Relaxed structures: amorphous SiO2/HfO2 with an oxide layer of 75% Ac and 25% Ta

Each slab has the added oxide between SiO2 below and HfO2 above. Learned potentials melted, quenched and relaxed it. DFT then relaxed only its middle, for up to 12 steps.

A slab (Ac6Hf24O110Si24Ta2), relaxed in r2SCAN:
166
Lattice="10.5 0 0 0 10.5 0 0 0 30" pbc="T T F"
O 3.533 9.895 5.223
O 1.272 0.677 5.311
O 3.287 2.171 5.279
O 3.229 7.18 5.572
O 9.991 2.781 5.665
Si 2.821 0.724 5.826
O 2.45 4.68 5.789
O 9.232 0.253 6.015
O 5.011 3.895 5.966
Si 0.002 1.269 6.072
O 7.404 2.807 6.122
Si 3.462 3.5 6.185
Si 3.416 8.642 6.253
Si 2.376 6.126 6.483
Si 8.826 3.444 6.593
O 0.836 6.633 6.645
O 8.62 5.064 6.692
Si 6.089 3.212 6.97
O 1.993 8.897 7.049
O 7.237 9.408 7.14
O 4.726 8.61 7.186
Si 8.752 9.887 7.314
O 3.221 0.674 7.432
O 6.768 6.92 7.386
O 9.786 8.64 7.487
O 0.48 1.343 7.632
Si 0.744 7.982 7.576
O 5.498 1.942 7.792
O 3.233 3.182 7.785
Si 7.53 5.58 7.808
Si 6.188 8.374 7.804
O 6.457 4.384 8.021
O 3.021 6.167 7.998
O 9.069 2.975 8.135
Si 3.953 1.817 8.334
O 8.807 0.345 8.633
Si 9.789 1.639 8.692
O 1.153 7.58 9.121
O 8.301 5.755 9.222
Si 2.434 6.603 9.436
O 5.905 8.583 9.389
O 3.933 1.611 9.894
O 10.219 1.924 10.196
O 1.94 5.288 10.226
O 3.62 7.325 10.301
Si 4.834 8.406 10.598
Si 8.578 6.079 10.779
O 8.513 7.726 10.853
O 3.967 9.731 11.01
O 1.852 0.837 11.209
Si 3.477 0.773 11.205
O 10.036 5.493 11.233
Si 0.605 1.812 11.527
Si 1.028 4.991 11.549
O 7.511 5.546 11.849
O 1.127 3.347 11.855
O 5.679 7.95 11.886
Ta 7.667 8.592 12.326
O 7.028 10.273 12.261
O 4.041 1.453 12.519
O 10.244 1.179 12.736
O 1.809 5.64 12.795
O 9.401 9.187 13.015
O 5.804 3.448 13.18
Hf 6.437 5.225 13.533
Ac 3.355 3.598 13.6
Ac 3.086 7.649 13.581
O 1.456 9.86 13.727
Si 10.322 10.342 13.692
O 4.569 5.815 13.8
O 7.268 7.574 13.931
Ac 6.02 1.017 14.144
O 1.946 1.833 14.675
Si 2.285 0.279 14.881
O 3.855 10.354 14.89
O 10.055 0.082 15.25
O 7.199 4.726 15.306
Si 7.744 8.148 15.423
O 9.316 7.799 15.537
O 7.441 9.736 15.508
O 1.964 7.543 15.618
O 5.146 3.118 15.803
O 7.52 2.035 15.932
Si 6.748 3.435 16.2
O 1.827 10.185 16.388
O 6.85 7.412 16.5
Hf 0.281 8.576 16.511
O 10.079 4.225 16.796
O 3.082 1.792 17.132
Ac 0.453 1.923 17.086
O 4.554 5.645 17.087
O 3.988 8.571 17.077
O 5.651 0.478 17.196
O 2.082 4.748 17.184
Hf 3.825 3.667 17.344
Ta 3.874 10.449 17.326
Hf 7.707 0.303 17.371
Hf 2.998 6.875 17.363
O 6.765 3.944 17.749
Si 0.492 5.142 17.715
O 0.641 6.831 17.688
Hf 6.568 6.025 17.828
O 9.688 9.64 17.831
O 8.872 1.61 18.3
O 8.193 6.396 18.925
O 3.478 10.364 19.108
O 3.999 3.531 19.163
O 7.432 10.108 19.22
O 0.288 4.735 19.264
O 5.707 6.931 19.328
O 2.868 7.035 19.299
O 0.775 1.061 19.62
Hf 9.652 10.329 19.893
Ac 8.471 3.521 20.02
O 0.7 9.171 20.425
O 6.391 4.769 20.634
Hf 2.283 0.112 20.69
O 6.044 1.812 20.704
Ac 0.692 6.751 20.713
Hf 7.469 6.989 20.693
Hf 4.323 7.195 20.757
Hf 4.901 3.472 20.885
O 8.59 1.156 21.147
Hf 6.728 10.484 21.085
O 6.012 8.53 21.172
O 8.621 8.688 21.17
O 3.301 1.716 21.345
O 3.648 5.332 21.335
O 3.223 8.777 21.342
O 8.831 5.574 21.352
O 4.849 3.485 22.939
O 4.85 6.987 22.936
O 4.848 10.488 22.939
O 10.101 3.48 22.956
O 10.101 6.982 22.956
O 10.1 10.478 22.953
O 2.324 3.485 23.137
O 7.575 3.488 23.144
O 2.321 6.985 23.133
O 7.577 6.99 23.145
O 2.321 10.482 23.134
O 7.573 10.491 23.146
Hf 3.441 1.734 23.42
Hf 8.692 1.738 23.44
Hf 3.44 5.237 23.42
Hf 8.692 5.238 23.44
Hf 3.439 8.735 23.418
Hf 8.691 8.74 23.439
Hf 0.861 3.482 24.535
Hf 6.102 3.489 24.527
Hf 0.859 6.983 24.535
Hf 6.102 6.99 24.524
Hf 0.859 10.481 24.533
Hf 6.1 10.49 24.528
O 4.81 1.741 24.896
O 10.069 1.732 24.909
O 4.809 5.242 24.894
O 10.064 5.23 24.913
O 4.809 8.739 24.892
O 10.064 8.738 24.912
O 2.011 1.731 24.952
O 7.252 1.741 24.962
O 2.007 5.236 24.952
O 7.249 5.24 24.957
O 2.008 8.73 24.952
O 7.249 8.741 24.958

A slab (Ac6Hf24O110Si24Ta2), relaxed in r2SCAN:
166
Lattice="10.5 0 0 0 10.5 0 0 0 30" pbc="T T F"
O 6.418 1.572 5.343
O 4.098 6.416 5.344
O 6.151 4.342 5.369
O 1.29 6.825 5.388
O 8.534 3.008 5.516
O 9.166 7.465 5.488
O 7.341 9.453 5.65
O 0.769 2.7 5.915
Si 6.956 3.012 5.912
O 6.619 6.899 5.92
O 4.811 10.078 5.908
O 10.021 4.987 5.978
Si 5.498 5.743 5.976
Si 6.309 0.128 6.102
Si 10.364 6.546 6.118
Si 2.75 7.057 6.083
Si 7.791 7.989 6.203
Si 9.867 3.431 6.323
O 2.774 8.665 6.314
O 2.642 0.963 6.373
Si 3.431 10.082 6.737
Si 2.055 2.389 6.871
O 3.116 3.634 6.892
O 6.863 2.955 7.546
O 5.06 5.32 7.483
O 2.64 6.227 7.477
O 6.517 0.387 7.687
O 10.346 6.828 7.729
Si 3.524 4.917 7.836
O 8.091 8.083 7.811
O 9.66 3.035 7.898
O 3.594 10.123 8.343
O 1.585 2.335 8.429
Si 6.589 1.735 8.573
Si 9.029 7.041 8.65
O 8.13 5.674 8.824
Si 0.234 2.913 9.121
O 3.537 4.535 9.381
O 5.259 1.99 9.454
O 7.768 1.464 9.631
Si 3.068 9.859 9.901
O 0.456 4.272 9.981
O 6.173 7.157 10.008
O 9.667 7.546 10.002
O 10.253 1.858 10.209
Si 7.168 5.86 10.152
O 6.178 4.603 10.343
O 1.534 9.386 10.268
O 4.012 8.649 10.504
Si 4.561 4.604 10.616
O 9.454 10.042 10.581
O 3.343 0.75 10.697
Si 8.924 1.063 10.659
Si 4.653 1.722 10.951
Si 4.975 7.493 11.057
O 4.218 6.042 11.351
Si 0.302 9.592 11.382
O 4.285 3.273 11.5
O 8.124 6.196 11.469
Si 9.588 6.978 11.498
Si 0.439 4.353 11.633
O 0.2 5.94 11.987
O 5.487 1.042 12.095
O 8.501 1.345 12.182
O 9.613 3.658 12.214
O 10.149 8.301 12.295
O 1.765 3.937 12.351
O 0.852 0.077 12.503
O 5.608 7.985 12.47
Si 9.024 2.508 13.196
O 7.683 3.205 13.838
O 5.631 5.613 13.817
Si 6.006 7.216 13.901
Ac 4.46 10.371 13.9
Ac 3.316 4.413 13.978
O 7.604 7.024 14.18
O 10.076 1.959 14.264
Hf 1.047 0.509 14.447
O 2.702 1.779 14.548
Ta 7.526 4.964 14.584
O 2.33 9.362 14.608
O 5.158 8.094 14.936
O 9.307 5.141 15.135
Ac 10.412 7.329 15.166
O 10.015 9.84 15.402
O 2.074 6.062 15.725
O 4.548 0.611 16.248
O 3.537 3.836 16.235
O 6.867 4.637 16.193
O 1.588 0.544 16.644
Hf 3.067 1.941 16.68
Ac 3.504 8.431 16.813
O 8.719 7.139 17.027
Hf 10.421 10.196 17.274
Hf 2.27 4.975 17.44
O 6.368 8.954 17.494
O 1.395 3.082 17.611
O 0.988 8.493 17.594
Ac 8.821 4.571 17.76
O 0.598 5.825 18.161
O 9.895 1.299 18.285
Ta 7.533 7.834 18.319
Ac 5.947 0.807 18.373
O 3.503 6.218 18.427
O 4.038 2.336 18.523
O 7.378 2.829 18.721
O 9.22 9.105 18.701
O 3.903 9.774 18.756
O 6.589 6.295 18.904
Hf 0.241 7.489 19.25
Hf 0.683 2.343 19.456
O 9.029 6.351 19.667
O 9.782 3.623 20.012
O 2.069 3.876 19.994
O 2.075 1.06 20.245
O 2.051 7.831 20.217
O 7.344 8.369 20.293
O 7.316 0.74 20.44
Hf 3.65 2.824 20.428
Hf 3.55 6.443 20.428
Hf 8.12 2.625 20.532
Hf 3.212 9.901 20.52
Hf 8.753 9.869 20.597
Hf 7.416 6.245 20.806
O 4.564 0.95 20.97
O 9.884 1.099 20.999
O 4.511 4.628 20.969
O 4.606 7.978 20.99
O 7.267 4.366 21.074
O 10.076 8.305 21.056
O 3.445 2.794 22.638
O 8.695 2.794 22.641
O 3.445 6.296 22.638
O 8.695 6.295 22.64
O 3.446 9.794 22.637
O 8.696 9.792 22.64
O 0.723 2.791 22.84
O 5.974 2.793 22.836
O 0.723 6.291 22.838
O 5.974 6.292 22.835
O 0.724 9.791 22.837
O 5.973 9.794 22.834
Hf 4.863 1.044 23.122
Hf 10.113 1.039 23.125
Hf 4.862 4.544 23.121
Hf 10.111 4.54 23.126
Hf 4.861 8.043 23.12
Hf 10.111 8.04 23.125
Hf 2.199 2.791 24.225
Hf 7.448 2.792 24.225
Hf 2.199 6.29 24.225
Hf 7.448 6.292 24.225
Hf 2.2 9.79 24.224
Hf 7.447 9.792 24.224
O 3.496 1.042 24.594
O 6.303 1.044 24.647
O 8.745 1.041 24.598
O 3.494 4.543 24.593
O 6.303 4.544 24.649
O 8.744 4.544 24.599
O 1.055 8.041 24.65
O 3.495 8.043 24.596
O 6.303 8.043 24.647
O 8.744 8.043 24.6
O 1.054 1.04 24.65
O 1.053 4.541 24.653

A slab (Ac6Hf24O110Si24Ta2), relaxed in r2SCAN:
166
Lattice="10.5 0 0 0 10.5 0 0 0 30" pbc="T T F"
O 5.259 4.156 5.434
O 2.559 4.74 5.365
O 4.433 6.752 5.378
O 10.474 4.151 5.702
Si 4.066 5.213 5.812
O 2.59 8.597 5.811
O 5.955 1.586 5.919
O 5.133 9.379 5.874
O 7.864 3.404 6.112
O 10.284 9.016 6.089
Si 4.122 8.143 6.218
Si 6.244 3.152 6.299
Si 1.242 4.993 6.316
O 0.971 6.608 6.348
O 7.634 10.082 6.376
Si 6.064 0.06 6.533
Si 1.165 8.214 6.519
Si 9.262 3.897 6.777
Si 8.955 9.348 7.015
O 3.843 5.244 7.412
O 9.126 5.378 7.418
O 8.441 7.936 7.589
O 5.896 3.523 7.845
O 4.256 7.725 7.816
O 1.379 4.453 7.868
O 5.434 0.229 8.033
O 9.848 2.943 7.991
O 1.408 8.662 8.052
O 6.817 6.023 8.192
O 9.446 10.3 8.229
Si 8.358 6.497 8.269
Si 3.867 6.323 8.605
Si 6.134 4.733 8.906
Si 0.545 3.571 8.965
O 7.361 1.136 9.263
Si 5.735 0.944 9.473
O 4.39 1.888 9.533
O 2.528 6.735 9.45
Si 1.726 8.17 9.546
Si 8.649 0.187 9.591
O 1.685 2.533 9.578
O 4.824 5.46 9.587
O 8.928 6.656 9.758
O 7.023 4.18 10.136
O 10.364 4.347 10.185
O 8.289 9.221 10.244
O 2.642 9.272 10.266
Si 3.052 2.205 10.409
O 0.359 8.126 10.413
O 9.525 0.948 10.718
Si 9.259 7.949 10.693
O 5.799 0.479 11.075
O 3.454 3.537 11.263
O 6.754 6.623 11.258
O 2.787 1.028 11.528
Si 7.079 5.106 11.504
Si 10.084 4.357 11.771
Si 2.847 9.836 11.781
O 8.591 4.864 12.139
Si 9.175 1.509 12.218
O 7.618 1.993 12.261
O 10.19 2.822 12.333
O 9.041 7.837 12.271
O 5.832 4.555 12.431
O 0.83 5.232 12.418
O 4.151 9.197 12.407
Si 6.185 1.224 12.52
Si 4.461 3.74 12.521
Ac 6.335 8.316 12.782
O 1.603 9.699 12.805
O 4.972 2.249 12.97
O 9.672 0.578 13.427
O 3.405 4.513 13.552
O 6.451 0.16 13.671
Si 1.809 4.969 13.716
Ac 1.398 1.39 14.048
Ac 0.008 8.276 14.079
O 1.023 3.82 14.53
O 1.784 6.25 14.715
O 6.142 6.771 14.674
O 8.338 8.541 15.271
O 1.265 9.91 15.625
O 4.417 9.67 15.768
O 9.652 6.339 16.006
Hf 7.572 6.755 16.033
Ac 6.852 10.392 16.13
Ac 4.201 6.217 16.198
Hf 0.598 4.928 16.324
O 2.836 1.485 16.387
O 6.577 2.227 16.541
Ta 2.874 10.056 16.625
O 2.485 4.332 16.709
O 6.554 5.002 16.655
O 10.195 3.296 16.815
O 6.439 8.008 17.121
O 2.625 8.101 17.258
Ta 6.289 3.5 17.799
Hf 3.007 2.88 17.965
O 4.527 4.398 17.988
O 8.889 0.692 18.178
O 0.855 5.847 18.232
Ac 9.985 7.854 18.336
O 4.792 2.038 18.526
Hf 9.782 2.469 18.523
O 7.996 6.431 18.489
O 8.058 3.558 18.589
O 3.086 10.302 18.582
O 1.261 1.923 18.679
O 4.59 6.821 18.664
O 6.393 10.17 18.742
Hf 6.402 8.039 19.114
Hf 3.065 8.175 19.213
O 1.186 8.995 19.691
O 2.765 4.09 19.789
O 8.233 8.778 19.797
Hf 4.816 0.514 19.908
O 6.214 4.21 19.9
Hf 8.061 0.204 19.981
O 10.001 3.93 20.031
Hf 4.521 5.244 19.976
Hf 8.11 5.168 20.037
O 4.695 8.953 20.038
Hf 1.329 0.436 20.09
Hf 1.046 5.177 20.14
O 9.922 1.157 20.501
O 9.927 6.499 20.529
O 2.78 6.626 20.548
O 6.505 1.342 20.64
O 6.429 6.606 20.611
O 3.016 1.28 20.658
O 1.177 0.126 22.233
O 4.675 0.126 22.233
O 8.179 0.126 22.234
O 1.175 5.377 22.232
O 4.677 5.377 22.232
O 8.178 5.377 22.231
O 1.177 2.651 22.425
O 4.677 2.652 22.428
O 8.174 2.652 22.425
O 1.176 7.903 22.424
O 4.677 7.903 22.427
O 8.176 7.902 22.425
Hf 2.926 1.537 22.716
Hf 6.425 1.537 22.717
Hf 9.925 1.537 22.715
Hf 2.926 6.788 22.714
Hf 6.426 6.788 22.715
Hf 9.925 6.787 22.714
Hf 1.177 4.123 23.815
Hf 4.677 4.123 23.815
Hf 8.176 4.124 23.815
Hf 1.177 9.373 23.816
Hf 4.677 9.373 23.817
Hf 8.178 9.373 23.817
O 2.926 0.167 24.192
O 6.426 0.166 24.191
O 9.927 0.168 24.191
O 2.926 2.976 24.241
O 6.426 2.975 24.244
O 9.926 2.976 24.238
O 2.925 5.417 24.188
O 6.428 5.417 24.188
O 9.925 5.417 24.188
O 2.925 8.225 24.24
O 6.427 8.225 24.242
O 9.927 8.225 24.24

A slab (Ac6Hf24O110Si24Ta2), relaxed in r2SCAN:
166
Lattice="10.5 0 0 0 10.5 0 0 0 30" pbc="T T F"
O 8.712 0.802 5.387
O 0.924 1.578 5.501
O 3.072 6.178 5.542
O 3.571 0.845 5.554
O 9.361 3.34 5.629
O 2.744 3.464 5.642
O 8.337 8.736 5.828
O 6.132 10.405 5.785
O 0.664 5.128 5.95
Si 9.87 1.815 5.966
O 8.807 6.131 6.038
O 4.128 8.732 6.012
Si 2.43 1.911 6.071
Si 7.721 10.218 6.13
Si 2.249 4.91 6.191
Si 4.583 10.281 6.312
Si 9.651 4.77 6.372
Si 3.612 7.319 6.599
Si 8.448 7.494 6.868
O 4.711 6.505 7.477
O 9.931 1.533 7.57
O 7.008 7.413 7.562
O 2.352 7.602 7.608
O 2.51 1.845 7.698
O 7.852 10.403 7.743
O 2.392 4.998 7.816
O 4.439 0.126 7.915
O 9.295 4.494 7.945
O 9.434 7.773 8.146
O 7.606 2.42 8.239
O 6.715 4.896 8.327
Si 6.062 6.389 8.337
Si 8.604 1.15 8.424
Si 2.115 6.365 8.647
Si 3.667 1.329 8.716
Si 7.96 3.932 8.697
O 4.771 2.489 9.092
O 0.653 6.233 9.285
Si 9.834 7.113 9.565
O 5.737 6.808 9.84
O 2.941 0.647 10.008
O 8.953 0.91 9.971
O 3.075 6.704 9.993
O 8.627 6.23 10.193
O 8.002 3.785 10.328
O 4.514 9.068 10.27
Si 4.462 7.482 10.562
O 10.271 8.148 10.721
Si 3.736 10.249 11.136
Ac 5.316 2.953 11.301
Si 8.083 5.141 11.275
Si 9.1 1.025 11.558
O 4.695 0.788 11.908
O 9.937 2.321 12.037
O 6.666 5.316 11.961
O 1.106 4.546 12.05
O 4.53 7.244 12.149
O 2.703 9.457 12.135
O 9.973 10.27 12.109
O 7.618 0.831 12.221
Si 9.707 8.611 12.193
O 3.731 4.364 12.435
O 8.187 8.206 12.425
O 9.095 4.834 12.479
Si 10.344 3.814 12.627
Ac 2.152 6.603 12.667
O 0.301 8.206 13.325
Ac 6.559 7.036 13.672
Si 7.183 0.523 13.785
Ac 1.42 10.486 13.854
Si 3.914 4.338 14.013
O 5.924 10.009 14.12
O 0 3.55 14.24
O 7.024 1.993 14.384
O 4.761 3.08 14.52
O 4.499 5.8 14.512
O 8.457 10.313 14.567
O 2.429 4.578 14.781
O 1.987 1.975 15.073
Si 1.311 3.43 15.151
O 2.476 7.293 15.457
O 7.38 4.723 15.649
Hf 6.231 3.051 15.871
Hf 4.888 9.909 15.872
O 2.952 10.26 15.931
O 9.209 6.782 16.025
O 5.062 7.792 16.126
O 0.094 0.168 16.193
Ta 3.795 6.266 16.341
Ta 8.666 0.024 16.477
O 5.431 1.178 16.542
Si 8.373 5.579 16.638
O 1.016 3.492 16.732
O 4.859 4.588 16.75
O 6.944 9.437 16.792
O 8.177 1.689 16.901
Hf 1.85 1.395 17.177
Ac 0.76 8.124 17.173
O 9.117 4.457 17.597
O 2.325 5.868 17.695
O 7.243 6.296 17.745
O 9.262 9.493 18.003
O 3.506 2.274 18.142
Hf 6.136 8.102 18.1
O 6.286 2.979 18.166
O 4.685 9.679 18.24
O 4.573 6.611 18.277
Hf 0.589 4.679 18.395
O 10.271 6.494 18.544
O 1.955 10.415 18.511
Hf 5.367 1.177 18.577
Hf 5.743 4.829 18.671
O 1.027 2.537 18.97
O 7.032 0.519 19.448
Ac 8.542 2.697 19.433
O 2.015 7.989 19.463
O 7.269 8.054 19.671
Hf 8.685 6.348 19.827
Hf 3.1 6.397 19.802
Hf 3.207 9.583 19.832
Hf 2.773 2.887 19.92
O 7.211 4.893 19.938
Hf 8.612 9.722 19.936
O 1.947 4.727 19.964
O 4.403 4.442 20.141
O 4.148 1.034 20.282
O 9.843 4.638 20.265
O 9.716 0.81 20.39
O 4.414 7.988 20.382
O 9.695 8.064 20.45
O 3.246 2.746 21.984
O 8.501 2.764 21.983
O 3.251 6.235 21.989
O 8.503 6.264 21.982
O 3.245 9.758 21.993
O 8.498 9.753 21.991
O 0.523 2.757 22.185
O 5.775 2.755 22.171
O 0.53 6.258 22.182
O 5.777 6.252 22.173
O 0.524 9.755 22.198
O 5.77 9.756 22.187
Hf 4.654 1.007 22.473
Hf 9.911 1.007 22.476
Hf 4.655 4.502 22.467
Hf 9.911 4.51 22.469
Hf 4.662 8.001 22.471
Hf 9.911 8.005 22.48
Hf 1.995 2.753 23.572
Hf 7.239 2.759 23.563
Hf 1.994 6.249 23.574
Hf 7.245 6.255 23.564
Hf 1.996 9.753 23.581
Hf 7.242 9.757 23.572
O 3.285 1.006 23.949
O 8.531 1.013 23.938
O 3.284 4.493 23.944
O 8.531 4.514 23.934
O 3.286 7.997 23.938
O 8.534 8.006 23.947
O 0.844 1.008 24.006
O 6.092 1.012 23.996
O 0.841 4.508 24.001
O 6.09 4.506 23.993
O 0.846 7.999 24.011
O 6.095 8.003 23.995

A slab (Ac6Hf24O110Si24Ta2), relaxed in r2SCAN:
166
Lattice="10.5 0 0 0 10.5 0 0 0 30" pbc="T T F"
O 4.519 5.859 5.289
O 6.736 7.377 5.428
O 4.384 8.617 5.391
O 4.951 3.143 5.623
O 5.227 0.574 5.825
O 8.844 5.83 5.766
Si 5.155 7.275 5.812
O 8.979 3.137 5.965
O 2.621 10.382 6.078
O 0.638 4.596 6.223
Si 4.517 4.554 6.28
Si 4.161 9.939 6.297
Si 8.043 7.101 6.363
O 9.036 8.365 6.425
O 8.569 0.456 6.471
O 1.422 2.11 6.533
Si 9.541 4.578 6.482
Si 5.426 1.963 6.64
Si 8.461 1.982 6.987
O 3.075 4.313 6.973
Si 1.598 0.597 7.113
Si 1.624 3.633 7.087
O 6.899 2.22 7.206
Si 9.264 9.726 7.261
O 0.322 10.137 7.306
O 5.689 4.797 7.387
O 5.017 7.252 7.438
O 7.51 6.721 7.86
O 4.37 9.854 7.937
O 4.508 1.939 7.994
O 9.303 4.631 8.115
Si 6.006 6.187 8.159
O 9.339 2.092 8.368
O 2.257 0.732 8.592
O 1.1 3.578 8.64
O 8.564 9.489 8.729
Si 3.866 0.668 8.778
Si 10.008 3.449 9
O 5.59 6.011 9.686
O 6.786 0.196 10
O 4.27 0.629 10.313
Si 8.156 9.832 10.253
O 9.736 3.575 10.565
Si 5.546 0.026 11.082
O 7.827 8.502 11.129
O 9.122 0.201 11.231
Si 5.005 6.073 11.21
Ac 6.684 3.078 11.534
O 3.72 7.03 11.476
O 10.473 5.974 11.595
O 5.404 9.014 11.574
O 4.781 4.567 11.707
Si 9.829 4.52 11.911
O 6.282 6.635 12.031
Si 6.652 8.177 12.214
O 6.032 0.916 12.313
O 8.293 4.67 12.333
O 10.219 8.616 12.326
O 2.945 9.568 12.416
O 0.808 0.619 12.572
O 3.467 2.077 12.635
Si 9.999 10.219 12.571
Si 3.143 8.002 12.684
Si 0.142 7.121 12.768
O 0.032 3.653 13.091
O 1.734 7.239 13.061
Ta 2.577 0.736 13.447
O 6.78 8.526 13.785
O 6.55 3.069 13.909
O 9.203 10.467 14.003
O 9.96 6.553 14.105
O 3.933 7.823 14.08
Ac 4.163 4.042 14.175
Si 0.855 3.511 14.501
O 5.835 5.791 14.543
O 1.835 4.781 14.636
Ac 6.518 0.572 14.71
O 1.66 2.138 14.668
Ac 7.992 4.974 14.767
O 3.791 0.415 14.871
O 1.123 9.49 15.105
Hf 5.487 7.59 15.327
O 10.201 3.516 15.714
Ac 1.562 7.019 15.819
Ta 9.952 9.991 15.881
O 9.437 8.25 16.244
O 5.736 9.402 16.417
O 8.24 0.331 16.546
O 3.985 6.819 16.49
O 4.396 4.139 16.662
O 5.574 1.675 16.943
O 6.705 6.583 16.906
O 9.234 5.407 17.079
Si 10.338 4.237 17.196
Ac 3.57 10.216 17.26
O 1.304 4.917 17.368
O 0.439 10.473 17.444
Si 4.885 2.958 17.651
Hf 8.448 7.274 17.791
Hf 5.024 5.875 17.96
Hf 6.868 0.233 18.202
O 2.38 8.315 18.379
O 10.375 3.219 18.479
O 6.005 3.848 18.471
O 3.537 2.639 18.573
O 7.376 8.819 18.713
O 4.956 7.659 18.808
O 10.173 7.901 18.765
O 7.96 1.546 19.195
Hf 0.806 9.579 19.246
O 5.142 0.549 19.272
Hf 1.867 4.256 19.263
O 3.342 5.633 19.299
O 8.268 6.273 19.538
O 2.496 0.136 19.625
Hf 9.64 2.096 20.085
Hf 3.264 7.551 20.051
O 0.696 5.407 20.245
O 5.876 5.772 20.219
O 10.18 0.281 20.252
Hf 3.566 1.566 20.413
Hf 6.586 3.976 20.404
Hf 6.596 7.662 20.373
Hf 9.977 6.947 20.536
O 1.74 2.77 20.621
O 1.327 8.22 20.841
O 4.938 3.078 20.965
O 8.448 3.483 20.986
O 8.433 8.287 21.05
O 4.837 8.473 21.022
O 3.167 1.865 22.608
O 6.66 1.863 22.61
O 10.154 1.863 22.61
O 3.164 7.121 22.584
O 6.657 7.116 22.588
O 10.155 7.118 22.584
O 3.164 4.391 22.793
O 6.659 4.389 22.804
O 10.16 4.388 22.799
O 3.166 9.648 22.782
O 6.669 9.646 22.785
O 10.164 9.646 22.782
Hf 1.412 3.277 23.091
Hf 4.911 3.274 23.096
Hf 8.409 3.275 23.097
Hf 1.414 8.531 23.062
Hf 4.915 8.529 23.063
Hf 8.414 8.528 23.066
Hf 3.167 0.607 24.186
Hf 6.666 0.607 24.189
Hf 10.164 0.607 24.188
Hf 3.163 5.87 24.172
Hf 6.66 5.87 24.18
Hf 10.161 5.869 24.174
O 1.411 7.161 24.534
O 4.909 7.161 24.541
O 8.409 7.162 24.542
O 1.413 1.902 24.561
O 4.913 1.901 24.57
O 8.409 1.903 24.571
O 1.413 4.722 24.608
O 4.908 4.719 24.616
O 8.412 4.722 24.614
O 1.416 9.959 24.6
O 4.917 9.957 24.6
O 8.418 9.958 24.605
